Relaxed surfaces of Cr3Ru2GeCd (P4/nmm)

Miller indices refer to the conventional cell with roughly a = 4.2 Å, c = 12.3 Å. A slab's termination, or an adsorbate's site, needn't be the most stable one. Unless it was free, the lattice is the bulk crystal's, which may come from another functional.

A (001) slab (2 Cd, 6 Cr, 2 Ge and 4 Ru atoms, net moment 3.3 μB), relaxed in r2SCAN:
14
Lattice="4.1239 0 0 0 4.1239 0 0 0 24.4282" pbc="T T F"
Cd 3.093 3.093 7.329
Ge 1.031 1.031 7.666
Ru 3.093 1.031 9.28
Ru 1.031 3.093 9.28
Cr 1.031 1.031 10.779
Cr 3.093 3.093 10.753
Cr 3.093 1.031 12.214
Cr 1.031 3.093 12.214
Cr 3.093 3.093 13.649
Cr 1.031 1.031 13.675
Ru 3.093 1.031 15.148
Ru 1.031 3.093 15.148
Ge 3.093 3.093 16.762
Cd 1.031 1.031 17.099
